Relaxed structures from a DFT study of Al substituting for Ir at the asymmetric 52.2° grain boundary (3 -4 0)/(2 -11 10) (Σ75) in CsCl-type IrAl

They can include metastable forms and reference structures, such as a clean host or a free molecule. Learned potentials proposed many of the starting structures, and made any amorphous part.

A form of the boundary (Al167Ir151), relaxed in r2SCAN:
318
Lattice="8.9808 0 -0.0054 -2.9936 14.968 -0.006 -2.9084 -4.2777 33.0529" pbc="T T T"
Ir 4.49 0 0
Ir 7.485 0.004 0
Ir -1.517 14.947 -0.004
Al 0.008 12.882 0.32
Al 3 12.886 0.323
Al 5.998 12.881 0.322
Ir -1.488 10.775 0.599
Ir 1.505 10.783 0.593
Ir 4.502 10.781 0.597
Al 0.004 8.674 0.901
Al 2.995 8.676 0.906
Al 5.99 8.676 0.913
Ir 1.49 6.586 1.183
Ir 4.484 6.587 1.19
Ir 7.478 6.585 1.193
Al -0.011 4.492 1.496
Al 2.981 4.49 1.49
Al 5.972 4.49 1.502
Ir 1.492 2.373 1.764
Ir 4.483 2.373 1.777
Ir 7.476 2.382 1.77
Al 0.007 0.284 2.12
Al 3.003 0.28 2.115
Al 5.988 0.288 2.124
Ir -1.482 13.162 2.407
Ir 1.509 13.181 2.392
Ir 4.508 13.176 2.399
Al 0.001 11.068 2.688
Al 3.021 11.07 2.678
Al 6.003 11.069 2.701
Ir -1.487 8.969 2.999
Ir 1.495 8.968 2.975
Ir 4.489 8.977 2.993
Al -0.021 6.878 3.324
Al 2.981 6.878 3.319
Al 5.971 6.873 3.322
Ir 1.478 4.788 3.534
Ir 4.459 4.781 3.552
Ir 7.464 4.779 3.558
Al -0.006 2.673 3.836
Al 2.981 2.679 3.847
Al 5.964 2.677 3.862
Ir 1.521 0.558 4.192
Ir 4.495 0.571 4.223
Ir 7.493 0.586 4.197
Al -2.942 13.458 4.579
Al 0.014 13.469 4.592
Al 3.035 13.471 4.551
Ir 1.527 11.357 4.694
Ir 4.526 11.374 4.744
Ir -1.477 11.359 4.775
Al 6.03 9.235 5.108
Al 0.053 9.243 5.214
Al 2.906 9.258 5.167
Ir -1.536 7.15 5.397
Ir 1.465 7.165 5.404
Ir 4.455 7.153 5.363
Al 0.004 5.114 5.699
Al 5.882 5.105 5.682
Al 2.905 5.12 5.793
Ir 1.475 2.975 5.855
Ir 4.445 2.964 5.897
Ir 7.466 2.987 5.859
Al 0.099 0.889 6.329
Al 5.964 0.855 6.434
Al 3.012 0.897 6.526
Ir 1.562 13.744 6.647
Ir 4.562 13.768 6.623
Al 0.176 11.559 6.743
Al 2.994 11.559 6.775
Ir -1.422 13.72 6.801
Al -2.978 11.579 6.914
Ir 4.507 9.493 7.029
Ir -1.406 9.533 7.2
Al 2.882 7.556 7.534
Al -0.008 7.26 7.585
Ir -1.666 5.369 7.725
Al 5.914 3.218 7.824
Al 0.013 3.566 7.826
Al 2.824 3.341 7.907
Ir 4.345 5.426 7.899
Al 5.906 7.594 7.928
Ir 7.666 1.201 8.31
Al 0.612 9.565 8.62
Al 3.47 -0.707 8.895
Al 4.306 10.87 8.945
Al -1.017 11.709 8.942
Ir 1.642 11.837 8.892
Al 0.992 0.217 8.966
Al 3.43 13.799 8.984
Ir -3.109 12.931 9.108
Al 5.489 1.306 9.684
Ir 2.982 1.743 9.767
Al -0.375 5.551 9.936
Al 0.465 2.526 9.998
Ir 7.006 3.493 9.966
Al 4.505 4.016 10.006
Ir 2.004 4.628 9.979
Al 3.581 6.77 10.149
Ir 6.074 6.215 10.151
Ir 1.154 7.657 10.157
Al -1.463 8.324 10.308
Al 2.457 9.817 10.721
Ir -0.066 10.458 10.879
Al -2.59 11.197 11.003
Ir 3.925 11.915 11.068
Al 1.453 12.622 11.213
Ir -1.021 13.26 11.211
Al -0.531 -0.923 11.314
Ir 6 -0.328 11.564
Al 3.529 0.29 11.636
Al -1.461 1.705 11.72
Ir 1.022 1.003 11.806
Ir 5.028 2.429 11.944
Al 2.538 3.11 11.94
Ir 0.055 3.86 12.093
Al 6.524 4.573 12.141
Ir 4.031 5.242 12.233
Al 1.54 5.946 12.197
Ir -0.944 6.649 12.343
Al 5.491 7.447 12.251
Ir 3.022 8.027 12.549
Al 0.539 8.695 12.619
Ir -1.989 9.429 12.765
Al 4.509 10.088 12.763
Ir 2.011 10.832 13.043
Al -0.514 11.547 13.118
Ir -3.015 12.24 13.267
Al 3.496 12.937 13.381
Ir 3.973 -1.361 13.515
Al 1.506 -0.677 13.576
Ir -0.975 0.06 13.721
Al 5.523 0.756 13.804
Ir 3.051 1.456 13.924
Al 0.538 2.162 13.973
Ir -1.95 2.859 14.079
Al 4.529 3.56 14.16
Ir 2.037 4.253 14.248
Al -0.47 4.96 14.313
Ir 6.021 5.657 14.407
Al 3.52 6.347 14.477
Ir 1.012 7.023 14.582
Al -1.471 7.729 14.641
Ir 5.012 8.422 14.747
Al 2.528 9.107 14.86
Ir 0.034 9.814 14.987
Al -2.47 10.505 15.065
Ir 4.017 11.21 15.213
Al 1.525 11.906 15.331
Ir -0.985 12.614 15.443
Al -0.482 -1.635 15.554
Ir 6.007 -0.94 15.667
Al 3.516 -0.231 15.778
Ir 1.032 0.467 15.87
Al -1.465 1.167 15.984
Ir 5.038 1.864 16.1
Al 2.533 2.562 16.173
Ir 0.039 3.254 16.271
Al -2.459 3.948 16.349
Ir 4.032 4.645 16.438
Al 1.529 5.337 16.524
Ir -0.973 6.028 16.61
Al 5.517 6.725 16.7
Ir 3.02 7.419 16.778
Al 0.526 8.111 16.876
Ir -1.98 8.809 16.948
Al 4.523 9.506 17.065
Ir 2.027 10.206 17.179
Al -0.457 10.904 17.271
Ir -2.948 11.613 17.382
Al 3.541 12.308 17.495
Ir 4.043 -1.941 17.606
Al 1.534 -1.233 17.718
Ir -0.958 -0.537 17.836
Al 5.529 0.168 17.984
Ir 3.025 0.859 18.062
Al 0.531 1.566 18.189
Ir -1.953 2.251 18.301
Al 4.53 2.944 18.408
Ir 2.047 3.65 18.467
Al -0.462 4.326 18.572
Ir -2.962 5.016 18.642
Al 3.529 5.713 18.736
Ir 1.022 6.42 18.801
Al -1.471 7.113 18.889
Ir 5.009 7.814 18.97
Al 2.521 8.511 19.076
Ir 0.008 9.217 19.124
Al -2.464 9.917 19.244
Ir 4.034 10.613 19.328
Al 1.553 11.35 19.473
Ir -0.914 12.034 19.533
Al -0.437 -2.264 19.668
Ir 6.074 -1.567 19.782
Al 3.573 -0.874 19.931
Ir 1.048 -0.159 20.006
Al -1.45 0.585 20.286
Ir 5.048 1.244 20.284
Al 2.52 1.978 20.43
Ir 0.037 2.646 20.5
Ir 4.003 4.024 20.706
Al -2.433 3.226 20.798
Ir -0.972 5.431 20.816
Al 1.519 4.727 20.851
Al -3.465 6.1 20.908
Ir 3.003 6.813 20.956
Al 0.521 7.563 21.109
Ir -1.969 8.244 21.105
Ir 2.037 9.67 21.243
Al 4.52 8.968 21.329
Al -0.47 10.383 21.413
Ir -2.941 11.001 21.485
Al 3.59 11.596 21.735
Ir 4.08 -2.587 21.838
Al 1.606 -1.949 21.835
Ir -0.866 -1.242 21.981
Al 5.649 -0.524 22.046
Ir 3.125 0.215 22.17
Al 0.602 0.856 22.328
Al 4.522 2.349 22.741
Ir 1.905 3.016 22.892
Al -0.522 3.904 22.899
Ir -3.015 4.458 22.898
Al -1.446 6.657 23.043
Al 3.434 5.122 23.112
Ir 1.055 6.045 23.07
Ir -3.947 7.18 23.082
Al 2.593 8.147 23.051
Ir 0.077 8.93 23.282
Al -2.43 9.367 23.365
Ir 6.168 -2.258 23.941
Al 4.076 -1.036 24.107
Al -1.248 -0.197 24.104
Al 2.066 10.456 24.083
Al -3.365 11.842 24.059
Ir 1.417 -1.164 24.157
Al -0.411 11.38 24.154
Al 2.447 1.108 24.429
Ir -4.607 9.472 24.738
Al -2.847 3.079 25.121
Ir -1.287 5.247 25.15
Al 0.235 7.332 25.142
Al 3.046 7.107 25.223
Al -2.855 7.455 25.225
Ir 4.725 5.304 25.324
Al 0.177 3.117 25.515
Al 3.067 3.413 25.464
Ir 4.465 1.14 25.849
Ir -1.448 1.18 26.02
Al 6.036 -0.906 26.135
Ir 4.481 -3.047 26.248
Al 0.065 -0.886 26.273
Al 2.882 -0.886 26.306
Ir -1.503 -3.095 26.426
Ir 1.497 -3.071 26.402
Al 0.047 9.776 26.523
Al -2.905 9.818 26.615
Al 2.959 9.784 26.72
Ir -4.408 7.686 27.19
Ir -1.386 7.709 27.152
Ir 1.584 7.698 27.194
Al 0.154 5.553 27.256
Al 3.055 5.559 27.35
Al -2.823 5.568 27.367
Ir 1.594 3.508 27.645
Ir -1.396 3.52 27.686
Ir 4.595 3.523 27.652
Al 3.006 1.43 27.835
Al -2.971 1.438 27.941
Al 0.153 1.415 27.882
Ir -1.468 -0.701 28.305
Ir 4.536 -0.686 28.274
Ir 1.532 -0.684 28.355
Al 0.024 -2.798 28.497
Al 3.045 -2.796 28.457
Al 6.001 -2.785 28.47
Ir -1.436 10.102 28.826
Ir -4.435 10.087 28.852
Ir 1.538 10.115 28.856
Al -2.905 7.996 29.186
Al 0.078 7.994 29.202
Al 3.065 8 29.213
Ir -4.405 5.894 29.491
Ir -1.4 5.892 29.497
Ir 1.581 5.885 29.515
Al -2.912 3.8 29.727
Al 0.077 3.795 29.73
Al 3.08 3.795 29.725
Ir -1.431 1.696 30.056
Ir 1.564 1.705 30.074
Ir 4.546 1.704 30.05
Al -2.945 -0.396 30.348
Al 0.038 -0.397 30.371
Al 3.058 -0.395 30.361
Ir 4.54 -2.489 30.642
Ir -1.449 -2.503 30.65
Ir 1.55 -2.508 30.657
Al -2.929 10.385 30.925
Al 0.056 10.393 30.934
Al 3.052 10.389 30.929
Ir -4.417 8.291 31.279
Ir -1.424 8.3 31.272
Ir 1.567 8.3 31.285
Al -2.914 6.183 31.547
Al 0.078 6.183 31.559
Al 3.07 6.181 31.553
Ir -4.419 4.088 31.856
Ir -1.425 4.086 31.858
Ir 1.569 4.087 31.866
Al -2.931 1.997 32.135
Al 0.063 1.997 32.143
Al 3.055 1.999 32.148
Ir -1.443 -0.108 32.451
Ir 1.554 -0.11 32.456
Ir 4.547 -0.102 32.45
Al -2.939 -2.208 32.727
Al 0.059 -2.213 32.726
Al 3.051 -2.209 32.729

A form of the boundary (Al167Ir151), relaxed in r2SCAN:
318
Lattice="8.9808 0 -0.0039 -2.9936 14.968 0.0045 -5.6833 -4.2841 33.1062" pbc="T T T"
Ir 4.49 0 0
Ir 7.469 0.013 -0.005
Ir -1.496 14.963 0.007
Al 0.009 12.883 0.333
Al 3.002 12.884 0.328
Al 5.993 12.883 0.327
Ir -1.486 10.781 0.605
Ir 1.504 10.782 0.615
Ir 4.499 10.777 0.61
Al 0.003 8.677 0.92
Al 2.999 8.675 0.909
Al 5.989 8.675 0.911
Ir -1.503 6.586 1.188
Ir 1.491 6.583 1.192
Ir 4.485 6.585 1.176
Al -0.014 4.489 1.481
Al 2.983 4.488 1.481
Al 5.976 4.49 1.479
Ir 1.49 2.382 1.761
Ir 4.487 2.372 1.758
Ir 7.474 2.376 1.766
Al 0.002 0.286 2.121
Al 2.999 0.287 2.122
Al 5.998 0.285 2.113
Ir -1.48 13.171 2.406
Ir 1.51 13.174 2.42
Ir 4.502 13.182 2.394
Al 0.013 11.071 2.717
Al 2.998 11.07 2.704
Al 6.013 11.07 2.694
Ir -1.499 8.978 2.998
Ir 1.507 8.972 3.002
Ir 4.491 8.963 2.989
Al -0.021 6.876 3.31
Al 2.977 6.876 3.317
Al 5.98 6.879 3.316
Ir -1.519 4.78 3.548
Ir 1.47 4.777 3.541
Ir 4.473 4.779 3.522
Al -0.033 2.671 3.837
Al 2.996 2.677 3.835
Al 5.977 2.684 3.849
Ir 1.506 0.582 4.19
Ir 4.516 0.581 4.207
Ir 7.491 0.574 4.209
Al -2.948 13.466 4.561
Al 0.041 13.461 4.587
Al 3.007 13.47 4.586
Ir 4.523 11.358 4.712
Ir -1.467 11.369 4.763
Ir 1.516 11.366 4.786
Al 0.047 9.25 5.112
Al 3.057 9.258 5.213
Al 5.903 9.26 5.196
Ir -1.519 7.161 5.371
Ir 1.455 7.158 5.376
Ir 4.468 7.172 5.374
Al 2.946 5.094 5.639
Al -0.092 5.114 5.697
Al 5.979 5.109 5.704
Ir 1.453 2.969 5.831
Ir -1.526 2.961 5.908
Ir 4.48 2.983 5.885
Al 3.08 0.875 6.327
Al -0.025 0.837 6.448
Al 6.014 0.893 6.484
Ir -1.432 13.748 6.637
Ir 4.543 13.751 6.613
Al -3.013 11.536 6.84
Al 3.151 11.593 6.766
Ir 1.554 13.761 6.771
Al 0.022 11.61 6.927
Ir -1.452 9.495 7.056
Ir 1.596 9.556 7.206
Al 2.885 7.407 7.527
Al 5.889 7.622 7.599
Ir 1.364 5.374 7.729
Ir 4.38 5.42 7.688
Al 2.853 3.353 7.813
Al -0.046 3.215 7.851
Ir -1.631 5.448 7.94
Al 5.907 3.29 7.957
Al -0.054 7.604 7.967
Ir 1.665 1.116 8.325
Al 3.655 9.616 8.654
Al 6.484 -0.68 8.851
Ir 4.58 11.927 8.903
Al 4.019 0.25 9.015
Al -1.581 10.861 8.98
Al 1.931 11.61 8.994
Ir -0.056 12.968 9.133
Al -2.519 13.752 9.054
Al -0.423 1.287 9.749
Ir 6.046 1.734 9.816
Ir 1.163 3.486 9.968
Al 2.741 5.534 9.963
Al 3.616 2.591 10.072
Al -1.345 4.022 10.071
Ir 5.205 4.709 10.143
Ir 4.296 7.658 10.122
Ir 0.198 6.223 10.181
Al -2.242 6.862 10.248
Al 1.616 8.34 10.407
Al -3.45 9.84 10.763
Ir 3.008 10.464 10.918
Ir -2.001 11.929 11.068
Ir 2.069 13.277 11.199
Al 0.449 11.325 11.252
Al -4.431 12.631 11.266
Al 2.567 -0.957 11.415
Ir 0.127 -0.319 11.631
Al -2.342 0.292 11.707
Ir 4.124 0.996 11.846
Al 1.655 1.709 11.759
Ir -0.833 2.429 11.983
Al 5.66 3.084 12.025
Ir 3.173 3.861 12.148
Al 0.661 4.569 12.171
Ir -1.834 5.236 12.296
Al 4.65 5.969 12.281
Al -0.377 7.446 12.32
Ir 2.177 6.634 12.362
Ir -2.85 8.045 12.581
Al 3.643 8.709 12.648
Ir 1.12 9.426 12.792
Al -1.354 10.179 12.857
Ir -3.877 10.848 13.074
Al 2.529 11.576 13.161
Al -2.236 12.902 13.415
Ir -1.899 -1.363 13.551
Al 4.538 -0.778 13.577
Ir 2.129 0.088 13.763
Al -0.348 0.751 13.866
Ir -2.815 1.452 13.962
Al 3.648 2.161 14.015
Ir 1.15 2.888 14.116
Al -1.338 3.549 14.217
Ir 5.147 4.259 14.297
Al 2.634 4.97 14.355
Ir 0.142 5.678 14.435
Al -2.351 6.368 14.519
Ir 4.118 7.039 14.613
Al 1.63 7.747 14.666
Ir -0.866 8.448 14.774
Al -3.36 9.141 14.908
Ir 3.128 9.829 15.012
Al 0.587 10.622 14.994
Ir -1.876 11.23 15.271
Al -4.349 11.917 15.374
Al 2.647 -1.685 15.471
Ir 2.122 12.62 15.464
Ir 0.142 -0.942 15.704
Al -2.347 -0.236 15.815
Ir 4.158 0.472 15.876
Al 1.647 1.166 16.017
Ir -0.827 1.854 16.156
Al -3.333 2.55 16.212
Ir 3.148 3.258 16.305
Al 0.647 3.949 16.385
Ir -1.841 4.652 16.475
Al 4.635 5.346 16.552
Ir 2.13 6.039 16.633
Al -0.358 6.742 16.724
Ir -2.858 7.433 16.804
Al 3.623 8.141 16.897
Ir 1.116 8.837 16.952
Al -1.358 9.525 17.091
Ir -3.869 10.219 17.232
Al 2.637 10.927 17.294
Ir 0.148 11.633 17.405
Ir -1.833 -1.929 17.645
Al -2.357 12.376 17.638
Al 4.638 -1.226 17.735
Ir 2.166 -0.539 17.837
Al -0.298 0.069 18.115
Ir -2.839 0.862 18.097
Al 3.65 1.55 18.2
Ir 1.156 2.243 18.335
Al -1.341 2.944 18.443
Ir -3.828 3.652 18.496
Al 2.641 4.323 18.589
Ir 0.147 5.013 18.674
Al -2.344 5.721 18.754
Ir -4.858 6.432 18.812
Al 1.628 7.142 18.891
Ir -0.861 7.803 18.992
Al -3.358 8.53 19.094
Ir 3.105 9.239 19.147
Al 0.638 9.94 19.243
Ir -1.84 10.603 19.346
Al -4.248 11.469 19.532
Ir 2.189 12.054 19.557
Al 2.526 -2.211 19.694
Al -2.24 -0.885 19.948
Ir 4.167 -0.157 20.034
Al 1.643 0.512 20.252
Ir -0.83 1.265 20.316
Al -3.354 1.982 20.461
Ir 3.14 2.646 20.527
Ir -1.887 4.057 20.746
Al 0.666 3.245 20.788
Al -4.361 4.722 20.828
Ir 2.124 5.455 20.812
Al -0.372 6.122 20.937
Ir -2.884 6.83 20.96
Al -5.371 7.607 21.083
Ir 1.122 8.262 21.126
Al -1.366 8.982 21.349
Ir -3.835 9.695 21.263
Al 2.632 10.399 21.402
Ir 0.163 11.01 21.477
Al -2.277 11.648 21.694
Al 4.721 -1.94 21.843
Ir -1.78 -2.586 21.91
Al -0.159 -0.634 21.856
Ir 2.291 -1.238 22.041
Ir -2.718 0.227 22.19
Al 3.74 0.851 22.346
Al -1.326 2.351 22.701
Al 2.532 3.829 22.861
Ir 0.091 4.468 22.927
Ir -4.006 3.033 22.986
Ir -4.916 5.982 22.966
Al 1.634 6.669 23.038
Al -3.326 8.1 23.037
Al -2.451 5.157 23.145
Ir -0.873 7.205 23.141
Ir -5.756 8.957 23.292
Al 0.713 9.404 23.36
Ir 0.346 -2.277 23.976
Al 2.809 -3.061 24.054
Al -1.641 -0.919 24.115
Al 1.87 -0.17 24.128
Al -3.729 10.441 24.093
Ir -4.29 -1.236 24.206
Al -6.194 11.371 24.257
Al -3.366 1.075 24.454
Ir -1.375 9.575 24.783
Al 0.343 3.087 25.142
Ir 1.921 5.243 25.169
Al -5.617 7.401 25.152
Al -2.564 7.338 25.295
Al 0.336 7.476 25.258
Ir -4.091 5.271 25.421
Ir -1.075 5.317 25.38
Al -5.6 3.069 25.51
Al -2.596 3.284 25.582
Ir -1.307 1.135 25.903
Ir 1.742 1.196 26.053
Al 0.268 -0.919 26.181
Ir -1.265 -3.07 26.337
Al -2.862 -0.902 26.342
Al 3.302 -0.845 26.268
Ir -4.253 -3.06 26.496
Ir 1.722 -3.057 26.471
Al -5.725 9.798 26.625
Al 0.315 9.854 26.66
Al -2.791 9.816 26.781
Ir -4.19 7.708 27.223
Ir 1.816 7.73 27.201
Ir -1.163 7.722 27.277
Al -5.69 5.582 27.404
Al 0.382 5.577 27.412
Al -2.657 5.597 27.47
Ir -4.178 3.52 27.735
Ir -1.165 3.533 27.733
Ir 1.809 3.53 27.737
Al -5.613 1.431 27.912
Al -2.768 1.433 27.896
Al 0.243 1.441 27.996
Ir -1.227 -0.675 28.322
Ir 1.756 -0.678 28.346
Ir -4.234 -0.667 28.397
Al -2.718 -2.779 28.522
Al 0.249 -2.77 28.522
Al 3.237 -2.775 28.548
Ir -7.201 10.117 28.9
Ir -4.226 10.11 28.902
Ir -1.216 10.109 28.919
Al -5.687 8.007 29.259
Al -2.706 8.014 29.274
Al 0.323 8.02 29.272
Ir -4.184 5.912 29.586
Ir -1.181 5.914 29.568
Ir 1.809 5.911 29.561
Al -5.69 3.812 29.792
Al -2.687 3.815 29.792
Al 0.311 3.815 29.798
Ir -4.202 1.728 30.12
Ir -1.217 1.719 30.107
Ir 1.788 1.713 30.11
Al -5.723 -0.379 30.414
Al -2.709 -0.379 30.404
Al 0.276 -0.38 30.392
Ir -4.213 -2.491 30.715
Ir -1.221 -2.483 30.689
Ir 1.769 -2.48 30.702
Al -5.708 10.406 30.995
Al -2.709 10.404 30.986
Al 0.288 10.405 30.988
Ir -7.185 8.315 31.342
Ir -1.201 8.309 31.347
Ir -4.198 8.319 31.351
Al -5.687 6.201 31.63
Al -2.694 6.203 31.628
Al 0.303 6.202 31.627
Ir -4.196 4.106 31.933
Ir -1.201 4.108 31.917
Ir 1.793 4.105 31.921
Al -5.699 2.016 32.198
Al -2.709 2.016 32.199
Al 0.287 2.014 32.188
Ir -4.21 -0.086 32.499
Ir -1.215 -0.091 32.494
Ir 1.775 -0.09 32.503
Al -5.703 -2.192 32.782
Al -2.713 -2.193 32.781
Al 0.28 -2.192 32.776
